Relaxed structures from a DFT study of N on C's site at the Si core of the basal 90° Shockley partial in SiC (P63mc)

They can include metastable forms and reference structures, such as a clean host or a free molecule. Learned potentials proposed many of the starting structures, and made any amorphous part.

The defect in the dipole's cell (C447NSi448, charge +1), relaxed in r2SCAN:
896
Lattice="19.5527 -20.1928 -1.5565 17.7566 20.1928 1.5522 0 0 12.3107" pbc="T T T"
Si 8.974 -2.386 -0.185
C 8.89 -5.505 -0.063
C 17.569 -17.965 -0.017
Si 19.368 -17.341 -0.011
C 19.452 -15.449 -0.011
Si 15.942 -14.792 -0.009
Si 21.244 -14.823 -0.012
C 15.97 -12.905 -0.011
C 21.282 -12.921 -0.013
Si 14.208 -12.272 -0.01
Si 19.513 -12.287 -0.012
Si 24.853 -12.31 -0.02
C 14.204 -10.402 -0.013
C 19.52 -10.396 -0.012
C 24.865 -10.397 -0.014
Si 12.429 -9.789 -0.014
Si 17.743 -9.765 -0.011
Si 23.084 -9.756 -0.012
Si 28.433 -9.761 -0.016
C 12.411 -7.917 -0.019
C 17.72 -7.873 -0.011
C 23.076 -7.844 -0.01
C 28.442 -7.829 -0.009
Si 8.883 -7.353 -0.035
Si 14.171 -7.282 -0.012
Si 19.489 -7.241 -0.01
Si 24.857 -7.199 -0.008
Si 30.234 -7.206 -0.017
C 14.13 -5.406 -0.009
C 19.436 -5.351 -0.008
C 24.829 -5.285 -0.003
C 30.26 -5.285 -0.021
Si 10.644 -4.887 -0.019
Si 5.409 -4.812 -0.021
Si 15.874 -4.748 -0.007
Si 21.2 -4.707 -0.009
Si 32.08 -4.688 -0.011
Si 26.617 -4.62 0.031
C 10.653 -3.056 -0.009
C 5.491 -2.926 -0.019
C 15.773 -2.857 0
C 21.085 -2.811 -0.011
C 32.159 -2.775 -0.017
Si 13.988 -2.253 0.003
Si 3.791 -2.238 0.01
Si 19.264 -2.198 -0.006
Si 24.638 -2.119 0.012
Si 30.372 -2.106 -0.032
C 13.784 -0.366 0.027
C 19.056 -0.313 -0.003
C 36.011 -0.304 -0.005
C 26.563 -2.682 0.091
C 4.054 -0.346 0.071
Si 5.933 0.243 0.122
Si 11.991 0.229 0.07
Si 27.167 0.528 0.372
Si 9.406 0.205 1.201
C 8.072 -3.028 1.362
Si 25.077 0.533 1.403
C 8.967 2.096 1.412
C 20.227 -17.98 1.532
C 22.118 -15.466 1.529
C 16.806 -15.432 1.527
Si 23.92 -14.851 1.521
Si 18.586 -14.806 1.527
C 13.327 -12.883 1.528
C 18.623 -12.912 1.527
C 23.953 -12.938 1.521
Si 16.858 -12.279 1.527
Si 22.179 -12.295 1.525
C 11.549 -10.413 1.525
C 16.859 -10.398 1.526
C 22.19 -10.394 1.527
C 27.54 -10.407 1.522
Si 9.772 -9.807 1.524
Si 15.085 -9.775 1.527
Si 20.409 -9.761 1.528
Si 25.76 -9.754 1.525
C 9.765 -7.944 1.511
C 15.062 -7.894 1.525
C 20.391 -7.862 1.529
C 25.762 -7.831 1.529
Si 11.529 -7.324 1.526
Si 16.824 -7.256 1.528
Si 22.167 -7.226 1.529
Si 27.549 -7.188 1.534
C 6.257 -5.457 1.515
C 11.509 -5.465 1.529
C 16.772 -5.371 1.531
C 22.118 -5.331 1.531
C 27.557 -5.265 1.547
Si 8.03 -4.877 1.457
Si 13.241 -4.786 1.529
Si 18.526 -4.726 1.531
Si 23.891 -4.677 1.534
Si 29.384 -4.655 1.532
C 2.889 -2.871 1.541
C 13.167 -2.896 1.541
C 18.412 -2.833 1.534
C 23.775 -2.781 1.536
C 29.455 -2.752 1.531
Si 6.373 -2.358 1.526
Si 11.396 -2.31 1.525
Si 16.609 -2.216 1.541
Si 21.936 -2.176 1.533
Si 33.118 -2.175 1.528
C 21.694 -0.293 1.53
C 33.359 -0.278 1.5
Si 19.892 0.328 1.54
Si 35.164 0.335 1.524
Si 29.922 0.392 1.53
C 14.382 2.178 1.55
C 19.726 2.22 1.541
C 30.088 2.288 1.546
C 24.919 2.385 1.547
Si 5.182 2.797 1.544
Si 10.752 2.758 1.515
Si 16.154 2.822 1.545
Si 21.468 2.865 1.539
C 5.248 4.698 1.535
C 10.688 4.661 1.53
C 16.068 4.713 1.542
C 21.397 4.749 1.545
C 31.921 4.78 1.544
Si 7.056 5.308 1.508
Si 12.469 5.316 1.539
Si 17.838 5.356 1.542
Si 28.426 5.455 1.55
C 7.077 7.231 1.526
C 12.444 7.228 1.54
C 17.798 7.251 1.543
C 23.119 7.282 1.547
C 28.429 7.315 1.539
Si 10.655 7.855 1.537
Si 16.013 7.87 1.543
Si 21.341 7.888 1.544
Si 26.651 7.915 1.547
C 10.658 9.774 1.541
C 16.007 9.766 1.544
C 21.329 9.765 1.542
C 26.645 9.774 1.538
Si 14.229 10.403 1.543
Si 19.558 10.396 1.543
Si 24.867 10.383 1.54
C 24.867 12.249 1.535
C 14.251 12.311 1.546
C 19.572 12.287 1.544
Si 16.041 12.929 1.546
Si 21.348 12.899 1.542
C 16.096 14.825 1.549
C 21.39 14.78 1.543
Si 17.893 15.449 1.549
Si 27.658 -2.097 1.608
C 11.155 -0.421 1.592
C 1.344 -0.317 1.551
C 16.392 -0.331 1.558
Si 3.153 0.302 1.568
Si 14.57 0.285 1.582
C 3.351 2.194 1.551
Si 31.861 2.9 1.55
Si 26.667 2.989 1.602
C 26.669 4.842 1.57
Si 23.145 5.404 1.551
C 18.005 17.346 1.555
Si 16.258 17.993 1.552
C 28.157 -0.239 1.738
C 6.745 -0.522 1.758
C 8.277 -0.527 2.471
Si 8.808 -2.357 2.905
Si 8.882 -7.34 3.045
C 8.879 -5.481 3.019
Si 10.618 -4.831 3.049
Si 24.681 -2.122 3.044
C 24.414 -0.237 3
C 30.821 -0.247 3.014
Si 22.553 0.359 3.048
Si 7.942 2.72 2.971
C 7.954 4.643 3.026
C 17.572 -17.964 3.066
Si 19.366 -17.34 3.069
C 19.451 -15.448 3.067
Si 15.952 -14.779 3.067
Si 21.242 -14.822 3.066
C 15.977 -12.897 3.067
C 21.281 -12.92 3.064
Si 14.21 -12.274 3.068
Si 19.512 -12.287 3.066
Si 24.855 -12.311 3.058
C 14.206 -10.405 3.066
C 19.519 -10.396 3.067
C 24.866 -10.398 3.063
Si 12.431 -9.795 3.064
Si 17.742 -9.765 3.067
Si 23.084 -9.756 3.066
Si 28.433 -9.76 3.064
C 12.418 -7.928 3.059
C 17.719 -7.874 3.067
C 23.076 -7.845 3.068
C 28.442 -7.829 3.074
Si 14.173 -7.283 3.063
Si 19.488 -7.241 3.068
Si 24.858 -7.2 3.068
Si 30.234 -7.206 3.075
C 14.133 -5.407 3.064
C 19.434 -5.352 3.07
C 24.832 -5.288 3.069
C 30.262 -5.285 3.083
Si 5.41 -4.818 3.065
Si 15.873 -4.746 3.07
Si 21.198 -4.709 3.07
Si 32.088 -4.697 3.074
Si 26.621 -4.622 3.076
C 5.496 -2.941 3.072
C 10.575 -2.937 3.056
C 15.77 -2.853 3.077
C 21.08 -2.816 3.07
C 32.182 -2.799 3.078
C 26.572 -2.687 3.079
Si 3.786 -2.248 3.08
Si 13.979 -2.247 3.085
Si 19.262 -2.199 3.074
Si 30.413 -2.114 3.07
C 13.699 -0.366 3.139
C 3.972 -0.35 3.11
C 19.047 -0.315 3.072
C 35.999 -0.301 3.075
Si 5.766 0.24 3.146
Si 0.505 0.321 3.093
Si 17.246 0.311 3.085
Si 32.565 0.361 3.053
C 6.067 2.131 3.067
C 11.662 2.121 3.086
C 17.071 2.205 3.082
C 22.359 2.246 3.079
C 32.709 2.256 3.076
C 27.531 2.374 3.147
Si 2.486 2.831 3.092
Si 13.453 2.783 3.089
Si 18.825 2.844 3.079
Si 24.073 2.929 3.1
Si 34.486 2.873 3.077
Si 29.275 3.001 3.096
C 13.377 4.682 3.08
C 18.742 4.73 3.08
C 24.034 4.799 3.1
C 29.303 4.849 3.082
Si 9.759 5.28 3.064
Si 15.157 5.336 3.082
Si 20.5 5.374 3.082
Si 25.783 5.444 3.107
Si 31.072 5.44 3.084
C 9.758 7.21 3.075
C 15.122 7.24 3.081
C 20.464 7.262 3.082
C 25.772 7.308 3.09
Si 7.978 7.863 3.069
Si 13.333 7.861 3.081
Si 18.683 7.878 3.081
Si 23.994 7.904 3.085
Si 29.312 7.919 3.082
C 13.332 9.769 3.083
C 18.673 9.765 3.082
C 23.984 9.768 3.079
Si 11.553 10.419 3.081
Si 16.899 10.399 3.082
Si 22.211 10.39 3.081
C 11.568 12.346 3.085
C 16.919 12.298 3.084
C 22.218 12.27 3.08
Si 18.7 12.918 3.084
Si 23.991 12.868 3.073
Si 13.367 12.952 3.083
C 18.754 14.808 3.087
C 13.411 14.855 3.084
Si 20.54 15.427 3.084
Si 15.223 15.467 3.087
C 15.327 17.367 3.088
Si 18.913 17.979 3.095
Si 11.82 0.22 3.187
Si 27.875 0.561 3.446
Si 8.34 0.214 4.293
C 8.058 -3.007 4.495
Si 29.969 0.537 4.473
C 8.795 2.082 4.502
C 20.226 -17.978 4.608
Si 22.036 -17.359 4.611
C 22.117 -15.464 4.604
C 16.804 -15.435 4.606
Si 18.585 -14.808 4.607
Si 23.919 -14.849 4.597
C 13.324 -12.89 4.607
C 18.622 -12.913 4.606
C 23.952 -12.938 4.597
Si 16.858 -12.279 4.606
Si 22.178 -12.295 4.602
C 11.549 -10.413 4.604
C 16.859 -10.397 4.607
C 22.19 -10.394 4.604
C 27.539 -10.408 4.599
Si 9.773 -9.808 4.598
Si 15.085 -9.773 4.605
Si 20.409 -9.76 4.605
Si 25.76 -9.754 4.603
C 9.766 -7.946 4.584
C 15.062 -7.891 4.604
C 20.392 -7.86 4.607
C 25.761 -7.829 4.608
Si 11.528 -7.322 4.589
Si 16.823 -7.255 4.606
Si 22.169 -7.223 4.607
Si 27.544 -7.179 4.613
C 6.258 -5.463 4.597
C 11.507 -5.459 4.582
C 16.771 -5.371 4.609
C 22.125 -5.325 4.608
C 27.534 -5.242 4.626
Si 8.021 -4.868 4.556
Si 13.248 -4.798 4.603
Si 18.525 -4.726 4.61
Si 23.902 -4.67 4.607
Si 29.338 -4.606 4.609
C 2.891 -2.865 4.621
C 13.182 -2.918 4.613
C 18.411 -2.834 4.612
C 23.81 -2.766 4.599
C 29.337 -2.628 4.605
Si 11.415 -2.364 4.626
Si 6.377 -2.299 4.608
Si 16.61 -2.217 4.617
Si 21.948 -2.174 4.602
Si 33.129 -2.176 4.609
C 1.358 -0.317 4.641
C 16.405 -0.331 4.623
C 21.695 -0.293 4.579
C 33.36 -0.281 4.607
Si 14.595 0.287 4.64
Si 19.891 0.328 4.601
Si 35.161 0.337 4.617
Si 25.118 0.386 4.6
C 3.364 2.189 4.634
C 14.398 2.181 4.623
C 19.723 2.22 4.616
C 24.962 2.284 4.632
C 30.143 2.388 4.623
Si 10.683 2.685 4.598
Si 5.201 2.782 4.627
Si 16.161 2.825 4.62
Si 21.464 2.865 4.617
Si 31.893 2.939 4.618
C 10.655 4.62 4.61
C 5.255 4.688 4.615
C 16.072 4.715 4.619
C 21.396 4.75 4.621
C 26.665 4.831 4.649
C 31.941 4.808 4.619
Si 7.063 5.295 4.588
Si 12.452 5.296 4.616
Si 17.84 5.357 4.62
Si 23.141 5.416 4.627
Si 28.425 5.448 4.632
C 7.08 7.223 4.604
C 12.435 7.217 4.618
C 17.8 7.252 4.62
C 23.117 7.289 4.624
C 28.428 7.313 4.623
Si 10.652 7.855 4.614
Si 16.014 7.871 4.62
Si 21.339 7.89 4.622
Si 26.651 7.915 4.626
C 10.658 9.775 4.618
C 16.007 9.766 4.621
C 21.328 9.766 4.62
C 26.644 9.773 4.616
Si 14.23 10.405 4.62
Si 19.557 10.396 4.621
Si 24.868 10.385 4.617
C 14.251 12.314 4.622
C 19.572 12.286 4.622
C 24.868 12.254 4.612
Si 16.041 12.93 4.623
Si 21.347 12.898 4.62
C 16.095 14.826 4.625
C 21.389 14.778 4.621
Si 17.893 15.451 4.626
C 18.003 17.35 4.632
Si 16.254 17.994 4.63
Si 27.38 -2.067 4.674
C 6.594 -0.403 4.688
Si 3.18 0.298 4.667
Si 26.669 2.972 4.675
C 11.025 -0.534 4.836
C 26.896 -0.233 4.802
C 9.483 -0.554 5.512
Si 8.974 -2.386 5.97
C 17.569 -17.966 6.145
Si 19.369 -17.341 6.148
C 19.452 -15.449 6.146
Si 15.942 -14.792 6.142
Si 21.244 -14.823 6.144
C 15.97 -12.905 6.144
C 21.282 -12.921 6.142
Si 14.208 -12.272 6.142
Si 19.513 -12.287 6.143
Si 24.853 -12.31 6.135
C 14.204 -10.402 6.143
C 19.52 -10.396 6.144
C 24.865 -10.397 6.141
Si 12.429 -9.789 6.141
Si 17.743 -9.765 6.145
Si 23.084 -9.755 6.143
Si 28.433 -9.761 6.139
C 12.411 -7.917 6.136
C 17.72 -7.873 6.145
C 23.076 -7.844 6.146
C 28.442 -7.83 6.146
Si 8.883 -7.353 6.12
Si 14.171 -7.282 6.143
Si 19.489 -7.241 6.146
Si 24.857 -7.199 6.147
Si 30.234 -7.206 6.138
C 8.89 -5.505 6.092
C 14.13 -5.406 6.146
C 19.436 -5.351 6.147
C 30.26 -5.285 6.135
Si 10.644 -4.887 6.136
Si 5.409 -4.813 6.134
Si 15.874 -4.748 6.149
Si 21.2 -4.707 6.146
Si 32.082 -4.69 6.144
C 10.653 -3.056 6.146
C 5.491 -2.926 6.136
C 21.086 -2.811 6.144
C 32.163 -2.781 6.139
Si 19.264 -2.198 6.149
Si 30.375 -2.111 6.126
C 24.234 -0.261 6.103
C 30.642 -0.215 6.082
Si 22.488 0.35 6.129
Si 32.498 0.37 6.124
C 11.689 2.122 6.141
Si 7.953 2.723 6.09
C 7.957 4.646 6.125
Si 9.759 5.283 6.144
Si 7.978 7.863 6.146
C 24.829 -5.285 6.152
Si 26.618 -4.619 6.187
C 15.773 -2.857 6.156
C 26.565 -2.682 6.248
Si 13.988 -2.253 6.158
Si 3.791 -2.238 6.166
Si 24.64 -2.117 6.167
C 13.784 -0.366 6.182
C 4.054 -0.345 6.226
C 19.056 -0.312 6.152
C 36.009 -0.303 6.15
Si 11.991 0.229 6.226
Si 0.5 0.322 6.168
Si 17.24 0.311 6.165
C 6.098 2.141 6.183
C 17.069 2.204 6.162
C 22.349 2.245 6.153
C 32.696 2.257 6.157
C 27.518 2.352 6.23
Si 13.465 2.795 6.153
Si 18.825 2.841 6.158
Si 24.067 2.933 6.155
Si 29.267 2.949 6.176
Si 34.482 2.869 6.158
C 13.382 4.689 6.155
C 18.742 4.729 6.159
C 24.031 4.801 6.16
C 29.296 4.817 6.171
Si 15.16 5.339 6.156
Si 20.5 5.373 6.16
Si 25.782 5.443 6.18
Si 31.066 5.428 6.158
C 9.759 7.212 6.152
C 15.124 7.241 6.158
C 20.464 7.261 6.16
C 25.772 7.308 6.167
Si 13.334 7.86 6.155
Si 18.683 7.878 6.16
Si 23.993 7.903 6.163
Si 29.312 7.92 6.16
C 13.334 9.767 6.158
C 18.672 9.765 6.16
C 23.984 9.769 6.157
Si 11.555 10.415 6.158
Si 16.898 10.399 6.16
Si 22.211 10.39 6.158
C 11.574 12.334 6.163
C 16.919 12.299 6.162
C 22.218 12.269 6.158
Si 13.369 12.948 6.164
Si 18.7 12.918 6.161
Si 23.991 12.865 6.152
C 13.417 14.85 6.167
C 18.754 14.809 6.164
Si 20.54 15.43 6.163
Si 15.226 15.465 6.166
C 15.334 17.365 6.169
Si 18.914 17.98 6.175
Si 5.933 0.243 6.278
Si 27.168 0.535 6.529
Si 9.406 0.205 7.356
C 8.072 -3.028 7.517
Si 8.03 -4.877 7.612
Si 25.076 0.531 7.559
C 8.967 2.096 7.568
C 20.228 -17.98 7.689
C 22.118 -15.466 7.684
C 16.802 -15.434 7.683
Si 23.92 -14.851 7.677
Si 18.586 -14.807 7.683
C 13.326 -12.885 7.684
C 18.621 -12.913 7.682
C 23.953 -12.939 7.676
Si 16.856 -12.281 7.681
Si 22.179 -12.295 7.681
C 11.549 -10.412 7.682
C 16.859 -10.4 7.683
C 22.19 -10.394 7.682
C 27.54 -10.407 7.678
Si 9.772 -9.807 7.679
Si 15.085 -9.775 7.682
Si 20.409 -9.761 7.683
Si 25.76 -9.754 7.68
C 9.765 -7.944 7.666
C 15.062 -7.894 7.681
C 20.391 -7.862 7.685
C 25.762 -7.831 7.685
Si 11.529 -7.324 7.681
Si 16.824 -7.256 7.684
Si 22.167 -7.226 7.685
Si 27.549 -7.189 7.69
C 6.257 -5.457 7.671
C 11.509 -5.464 7.684
C 16.772 -5.371 7.687
C 22.118 -5.331 7.686
C 27.557 -5.265 7.702
Si 13.241 -4.786 7.684
Si 18.526 -4.726 7.687
Si 23.891 -4.677 7.689
Si 29.384 -4.656 7.688
C 2.889 -2.871 7.697
C 13.167 -2.896 7.696
C 18.412 -2.833 7.689
C 23.775 -2.781 7.691
C 29.454 -2.752 7.69
Si 6.373 -2.358 7.681
Si 11.396 -2.31 7.681
Si 16.609 -2.216 7.696
Si 21.936 -2.176 7.688
Si 33.118 -2.176 7.681
C 11.155 -0.421 7.747
C 1.344 -0.317 7.706
C 16.392 -0.331 7.713
C 21.693 -0.293 7.685
C 33.358 -0.279 7.657
Si 3.153 0.302 7.723
Si 14.57 0.285 7.738
Si 19.892 0.328 7.695
Si 35.163 0.335 7.68
Si 29.925 0.391 7.677
C 3.351 2.194 7.706
C 14.382 2.178 7.705
C 19.726 2.22 7.697
C 30.087 2.287 7.73
C 24.918 2.384 7.711
Si 5.182 2.797 7.699
Si 10.752 2.758 7.67
Si 16.154 2.822 7.7
Si 21.468 2.865 7.695
Si 31.861 2.9 7.694
C 5.248 4.698 7.69
C 10.688 4.661 7.686
C 16.068 4.713 7.697
C 21.397 4.749 7.7
C 26.668 4.846 7.731
C 31.922 4.78 7.698
Si 7.056 5.308 7.663
Si 12.469 5.316 7.694
Si 17.838 5.355 7.697
Si 23.145 5.404 7.706
Si 28.426 5.455 7.703
C 7.077 7.231 7.682
C 12.444 7.228 7.696
C 17.798 7.251 7.698
C 23.12 7.282 7.702
C 28.429 7.315 7.702
Si 10.655 7.855 7.693
Si 16.013 7.87 7.698
Si 21.341 7.888 7.699
Si 26.651 7.915 7.704
C 10.658 9.774 7.697
C 16.007 9.766 7.699
C 21.329 9.765 7.697
C 26.645 9.774 7.694
Si 14.229 10.403 7.699
Si 19.558 10.396 7.698
Si 24.867 10.383 7.695
C 24.867 12.249 7.69
C 14.251 12.311 7.702
C 19.572 12.287 7.699
Si 16.041 12.929 7.702
Si 21.348 12.899 7.697
C 16.096 14.825 7.704
C 21.39 14.78 7.698
Si 17.893 15.449 7.704
C 18.005 17.347 7.711
Si 16.258 17.993 7.707
Si 27.657 -2.096 7.765
Si 26.663 2.995 7.754
C 6.745 -0.522 7.913
C 28.158 -0.234 7.903
C 8.277 -0.527 8.626
Si 8.808 -2.357 9.06
Si 7.942 2.72 9.127
C 17.569 -17.965 9.221
Si 19.368 -17.341 9.225
C 19.45 -15.449 9.222
Si 15.951 -14.784 9.222
Si 21.242 -14.822 9.221
C 15.971 -12.903 9.222
C 21.281 -12.92 9.22
Si 14.208 -12.274 9.223
Si 19.511 -12.287 9.221
Si 24.855 -12.311 9.213
C 14.206 -10.405 9.222
C 19.519 -10.396 9.222
C 24.867 -10.398 9.219
Si 12.432 -9.793 9.22
Si 17.742 -9.766 9.222
Si 23.084 -9.756 9.221
Si 28.433 -9.76 9.219
C 12.418 -7.927 9.214
C 17.719 -7.875 9.223
C 23.076 -7.845 9.223
C 28.442 -7.829 9.229
Si 8.882 -7.34 9.2
Si 14.173 -7.282 9.218
Si 19.488 -7.242 9.223
Si 24.858 -7.2 9.223
Si 30.234 -7.206 9.231
C 8.879 -5.48 9.175
C 14.133 -5.407 9.219
C 19.434 -5.352 9.226
C 24.831 -5.289 9.224
C 30.262 -5.285 9.239
Si 5.41 -4.818 9.22
Si 10.618 -4.831 9.204
Si 15.873 -4.746 9.226
Si 21.198 -4.709 9.225
Si 32.087 -4.697 9.229
Si 26.62 -4.623 9.231
C 5.496 -2.941 9.228
C 10.575 -2.937 9.211
C 15.77 -2.853 9.233
C 21.079 -2.816 9.226
C 32.18 -2.796 9.234
C 26.57 -2.688 9.234
Si 3.786 -2.248 9.236
Si 13.979 -2.247 9.24
Si 19.261 -2.199 9.229
Si 24.679 -2.122 9.199
Si 30.411 -2.116 9.229
C 19.046 -0.315 9.228
C 36.001 -0.302 9.23
C 24.411 -0.238 9.157
C 30.819 -0.232 9.181
Si 0.506 0.32 9.249
Si 17.246 0.311 9.241
Si 22.551 0.359 9.204
Si 32.571 0.354 9.209
C 6.067 2.131 9.222
C 11.662 2.121 9.241
C 17.071 2.205 9.237
C 22.356 2.246 9.236
C 32.687 2.253 9.24
Si 2.488 2.831 9.248
Si 13.453 2.783 9.244
Si 18.824 2.844 9.234
Si 34.484 2.873 9.236
Si 29.268 3.004 9.231
C 7.954 4.643 9.181
C 13.377 4.682 9.235
C 18.741 4.73 9.236
Si 9.759 5.28 9.22
Si 15.157 5.336 9.237
Si 20.499 5.374 9.237
Si 31.075 5.442 9.231
C 9.758 7.21 9.23
C 15.122 7.24 9.237
C 20.464 7.262 9.238
C 25.77 7.31 9.246
Si 7.978 7.863 9.224
Si 13.333 7.861 9.237
Si 18.683 7.878 9.237
Si 23.992 7.905 9.241
Si 29.311 7.922 9.238
C 13.332 9.769 9.238
C 18.672 9.765 9.237
C 23.984 9.769 9.235
Si 11.553 10.419 9.236
Si 16.899 10.399 9.238
Si 22.211 10.391 9.236
C 11.568 12.346 9.24
C 16.919 12.298 9.24
C 22.217 12.27 9.235
Si 18.7 12.918 9.239
Si 23.991 12.868 9.229
Si 13.367 12.951 9.239
C 18.754 14.808 9.242
C 13.411 14.854 9.241
Si 20.54 15.427 9.24
Si 15.223 15.466 9.242
C 15.327 17.367 9.244
Si 18.913 17.979 9.25
C 13.699 -0.366 9.295
C 3.972 -0.35 9.265
Si 5.767 0.24 9.301
Si 11.82 0.22 9.342
C 27.542 2.385 9.317
Si 24.069 2.93 9.256
C 24.031 4.8 9.256
C 29.31 4.836 9.251
Si 25.778 5.448 9.262
Si 27.867 0.57 9.599
Si 8.34 0.214 10.448
Si 29.958 0.526 10.627
C 9.766 -7.946 10.739
Si 11.528 -7.322 10.744
C 11.507 -5.459 10.737
Si 8.021 -4.868 10.711
C 8.058 -3.007 10.651
C 21.694 -0.293 10.735
C 8.795 2.082 10.658
Si 7.064 5.295 10.743
C 20.227 -17.979 10.762
Si 22.038 -17.359 10.766
C 22.117 -15.464 10.758
C 16.799 -15.435 10.761
Si 18.585 -14.808 10.762
Si 23.919 -14.849 10.752
C 13.322 -12.892 10.761
C 18.621 -12.914 10.761
C 23.952 -12.938 10.752
Si 16.857 -12.281 10.762
Si 22.178 -12.295 10.757
C 11.55 -10.412 10.758
C 16.858 -10.399 10.761
C 22.19 -10.394 10.76
C 27.539 -10.408 10.755
Si 9.773 -9.807 10.754
Si 15.085 -9.773 10.76
Si 20.409 -9.76 10.761
Si 25.76 -9.754 10.758
C 15.062 -7.891 10.759
C 20.392 -7.86 10.762
C 25.761 -7.829 10.763
Si 16.823 -7.255 10.761
Si 22.169 -7.223 10.762
Si 27.544 -7.18 10.768
C 6.258 -5.463 10.752
C 16.771 -5.371 10.764
C 22.125 -5.325 10.763
C 27.534 -5.242 10.781
Si 13.248 -4.797 10.758
Si 18.525 -4.726 10.765
Si 23.902 -4.67 10.762
Si 29.338 -4.608 10.764
C 2.891 -2.865 10.776
C 13.182 -2.918 10.768
C 18.411 -2.834 10.768
C 23.809 -2.766 10.754
C 29.335 -2.623 10.76
Si 11.415 -2.364 10.781
Si 6.377 -2.299 10.764
Si 16.61 -2.217 10.772
Si 21.947 -2.174 10.758
Si 33.131 -2.177 10.765
Si 27.376 -2.069 10.828
C 6.594 -0.403 10.843
C 1.359 -0.317 10.796
C 16.405 -0.331 10.779
C 33.363 -0.282 10.763
Si 3.181 0.298 10.822
Si 14.595 0.287 10.795
Si 19.89 0.328 10.757
Si 35.165 0.335 10.773
Si 25.116 0.385 10.754
C 3.366 2.189 10.79
C 14.398 2.181 10.778
C 19.721 2.22 10.772
C 24.962 2.284 10.787
N 30.145 2.396 10.772
Si 10.683 2.685 10.754
Si 5.202 2.782 10.783
Si 16.161 2.825 10.776
Si 21.461 2.865 10.772
Si 31.904 2.943 10.771
Si 26.661 2.98 10.832
C 10.655 4.621 10.765
C 5.255 4.688 10.77
C 16.072 4.715 10.775
C 21.394 4.75 10.776
C 26.662 4.835 10.805
C 31.925 4.794 10.774
Si 12.452 5.296 10.771
Si 17.84 5.357 10.775
Si 23.138 5.417 10.782
Si 28.42 5.452 10.787
C 7.08 7.223 10.759
C 12.436 7.217 10.773
C 17.8 7.252 10.776
C 23.115 7.29 10.779
C 28.427 7.313 10.779
Si 10.652 7.855 10.769
Si 16.014 7.871 10.775
Si 21.338 7.891 10.777
Si 26.649 7.916 10.782
C 10.658 9.775 10.774
C 16.007 9.766 10.776
C 21.328 9.767 10.775
C 26.644 9.773 10.771
Si 14.23 10.405 10.776
Si 19.557 10.397 10.776
Si 24.868 10.385 10.772
C 14.251 12.314 10.778
C 19.571 12.287 10.777
C 24.868 12.254 10.767
Si 16.041 12.93 10.778
Si 21.347 12.898 10.775
C 16.096 14.826 10.78
C 21.389 14.779 10.777
Si 17.893 15.45 10.781
C 18.004 17.349 10.788
Si 16.255 17.993 10.785
C 11.025 -0.534 10.991
C 26.899 -0.231 10.952
C 9.483 -0.554 11.668
C 30.64 -0.189 12.227
Si 7.953 2.723 12.245
C 24.236 -0.262 12.258
Si 0.502 0.322 12.323
Si 17.24 0.311 12.321
Si 22.488 0.35 12.284
Si 32.504 0.366 12.28
C 6.098 2.141 12.339
C 11.689 2.122 12.297
C 17.069 2.204 12.317
C 22.348 2.245 12.307
C 32.673 2.256 12.302
Si 13.465 2.795 12.308
Si 18.824 2.841 12.314
Si 24.064 2.935 12.31
Si 34.48 2.871 12.31
C 7.957 4.646 12.281
C 13.382 4.689 12.311
C 18.741 4.729 12.314
C 24.029 4.802 12.314
C 29.302 4.805 12.311
Si 9.759 5.283 12.299
Si 15.16 5.339 12.312
Si 20.5 5.373 12.316
Si 25.779 5.445 12.337
Si 31.068 5.43 12.321
C 9.759 7.212 12.307
C 15.124 7.241 12.313
C 20.464 7.261 12.316
C 25.77 7.309 12.323
Si 7.978 7.863 12.302
Si 13.334 7.86 12.311
Si 18.682 7.878 12.315
Si 23.992 7.904 12.318
Si 29.311 7.923 12.314
C 13.334 9.767 12.313
C 18.672 9.765 12.315
C 23.984 9.769 12.312
Si 11.555 10.415 12.314
Si 16.898 10.399 12.315
Si 22.211 10.39 12.314
C 11.574 12.335 12.318
C 16.919 12.299 12.317
C 22.218 12.269 12.313
Si 13.369 12.949 12.319
Si 18.7 12.918 12.317
Si 23.991 12.865 12.308
C 18.754 14.809 12.319
C 13.417 14.853 12.323
Si 20.54 15.43 12.318
Si 15.227 15.465 12.321
C 15.335 17.365 12.325
Si 18.915 17.979 12.33
C 27.533 2.345 12.366
Si 29.259 2.956 12.353
